Relaxed structures from a DFT study of C2H4 adsorbed on bare amorphous InGaZnO4

They can include metastable forms and reference structures, such as a clean host or a free molecule. Learned potentials proposed many of the starting structures, and made any amorphous part.

A slab (C2Ga12H10In12O51Zn12), relaxed in r2SCAN+rVV10 with the first 49 atoms held:
99
Lattice="10.829 0 0 0.3179 10.7511 0 0 0 32" pbc="T T F"
H 6.159 1.301 5.038
H 9.985 6.903 5
O 6.706 1.677 5.732
H 1.831 8.44 5.737
O 10.09 6.826 5.95
H 6.772 5.285 6.134
O 8.868 9.608 6.05
O 2.513 8.651 6.381
H 3.297 10.146 6.561
Zn 3.717 7.121 6.902
Zn 6.086 3.032 7.03
O 6.423 4.947 6.963
O 2.601 5.678 7.016
In 7.698 0.346 7.124
Zn 0.766 6.134 7.088
Ga 9.493 8.29 7.071
O 3.888 10.652 7.162
O 5.386 7.717 7.442
O 4.489 2.702 8.114
O 0.259 7.92 8.051
O 1.716 3.176 8.243
Zn 1.709 9.127 8.236
Ga 4.83 9.322 8.173
O 7.258 2.042 8.269
In 2.622 1.39 8.402
H 9.552 5.044 8.396
O 10.501 5.272 8.447
O 8.415 7.617 8.45
O 6.345 10.305 8.376
In 3.377 4.463 8.578
In 6.727 6.307 8.645
O 9.246 10.389 8.787
O 0.994 0.127 8.881
O 3.435 8.629 9.243
In 5.629 1.426 9.6
O 8.09 4.944 9.619
O 4.987 5.459 9.582
Ga 10.218 0.599 9.681
O 9.913 2.411 9.734
Zn 8.079 2.971 9.749
In 10.23 7.105 9.838
In 7.68 9.351 9.783
In 0.573 3.853 9.89
O 3.678 0.929 10.12
O 2.184 5.177 10.183
Zn 4.381 7.154 10.381
O 6.287 7.765 10.385
O 6.467 2.804 10.964
Zn 2.419 8.977 10.968
O 0.584 8.462 10.923
O 6.591 0.091 10.966
O 10.426 5.546 11.199
Zn 5.722 4.576 11.297
O 8.777 8.309 11.338
O 1.52 2.489 11.408
Ga 8.69 5.016 11.43
O 10.004 0.32 11.536
Ga 2.92 1.271 11.794
O 3.188 7.303 11.895
Ga 10.232 9.289 12.052
In 2.385 5.361 12.222
O 7.17 5.718 12.179
Ga 7.086 7.578 12.192
O 9.012 3.398 12.258
O 2.819 10.274 12.284
In 6.381 1.216 12.623
In 10.689 2.079 12.629
O 4.291 4.597 12.613
O 4.338 1.706 12.889
O 5.695 8.537 13.089
Zn 3.83 8.503 13.312
O 1.231 4.645 13.781
O 6.538 2.916 13.911
Ga 4.706 3.303 13.857
O 8.031 7.856 13.913
O 10.664 9.556 13.851
O 1.392 1.504 14.015
Ga 8.286 3.337 14.001
Zn 1.864 10.417 14.024
O 7.452 10.673 14.098
Zn 8.979 0.084 14.339
O 9.407 1.91 14.351
Ga 6.692 9.052 14.586
O 8.925 4.877 14.739
O 2.496 8.74 14.667
Zn 0.823 8.017 14.797
Ga 10.782 5.008 15.133
Ga 8.552 6.656 15.176
In 1.983 3.059 15.252
O 10.444 6.814 15.407
O 3.93 3.321 15.451
O 0.529 3.861 16.364
H 5.223 8.136 16.432
C 6.131 8.744 16.433
O 7.591 6.773 16.678
H 5.888 9.7 16.904
C 7.228 8.027 17.223
H 8.106 8.686 17.328
H 6.868 7.826 18.238

A slab (C2Ga12H10In12O51Zn12), relaxed in r2SCAN+rVV10 with the first 49 atoms held:
99
Lattice="10.829 0 0 0.3179 10.7511 0 0 0 32" pbc="T T F"
H 6.159 1.301 5.038
H 9.985 6.903 5
O 6.706 1.677 5.732
H 1.831 8.44 5.737
O 10.09 6.826 5.95
H 6.772 5.285 6.134
O 8.868 9.608 6.05
O 2.513 8.651 6.381
H 3.297 10.146 6.561
Zn 3.717 7.121 6.902
Zn 6.086 3.032 7.03
O 6.423 4.947 6.963
O 2.601 5.678 7.016
In 7.698 0.346 7.124
Zn 0.766 6.134 7.088
Ga 9.493 8.29 7.071
O 3.888 10.652 7.162
O 5.386 7.717 7.442
O 4.489 2.702 8.114
O 0.259 7.92 8.051
O 1.716 3.176 8.243
Zn 1.709 9.127 8.236
Ga 4.83 9.322 8.173
O 7.258 2.042 8.269
In 2.622 1.39 8.402
H 9.552 5.044 8.396
O 10.501 5.272 8.447
O 8.415 7.617 8.45
O 6.345 10.305 8.376
In 3.377 4.463 8.578
In 6.727 6.307 8.645
O 9.246 10.389 8.787
O 0.994 0.127 8.881
O 3.435 8.629 9.243
In 5.629 1.426 9.6
O 8.09 4.944 9.619
O 4.987 5.459 9.582
Ga 10.218 0.599 9.681
O 9.913 2.411 9.734
Zn 8.079 2.971 9.749
In 10.23 7.105 9.838
In 7.68 9.351 9.783
In 0.573 3.853 9.89
O 3.678 0.929 10.12
O 2.184 5.177 10.183
Zn 4.381 7.154 10.381
O 6.287 7.765 10.385
O 6.467 2.804 10.964
Zn 2.419 8.977 10.968
O 0.605 8.439 10.936
O 6.556 0.068 10.999
O 10.432 5.531 11.196
O 8.817 8.297 11.219
Zn 5.69 4.554 11.29
O 1.484 2.451 11.437
Ga 8.708 4.972 11.422
O 9.978 0.291 11.512
Ga 2.931 1.273 11.806
O 3.245 7.322 11.924
Ga 7.118 7.482 12.087
Ga 10.237 9.269 12.082
In 2.376 5.397 12.229
O 7.164 5.643 12.16
O 9.052 3.418 12.343
O 2.905 10.252 12.292
In 6.45 1.242 12.644
O 4.27 4.592 12.609
In 10.639 1.964 12.673
O 4.377 1.714 12.88
O 5.827 8.362 13.266
Zn 3.918 8.514 13.345
O 8.328 7.767 13.579
O 1.255 4.727 13.844
O 10.757 9.535 13.823
O 6.559 2.959 13.93
Ga 4.715 3.305 13.853
O 1.397 1.483 14.024
Zn 1.861 10.378 13.988
Ga 8.312 3.38 14.072
O 7.52 10.742 14.174
O 9.372 1.909 14.411
Ga 7.143 9.02 14.371
O 2.594 8.742 14.707
Zn 0.873 8.077 14.794
O 8.898 4.959 14.897
Ga 8.752 6.817 15.049
Zn 9.001 0.178 15.118
In 1.99 3.046 15.224
Ga 10.818 5.017 15.209
O 3.933 3.338 15.448
O 10.537 6.838 15.53
O 7.666 8.101 16
O 0.542 3.817 16.39
H 10.288 9.232 16.804
C 9.36 9.814 16.771
C 8.186 8.922 17.117
H 7.332 9.513 17.455
H 9.448 10.544 17.585
H 8.428 8.197 17.899
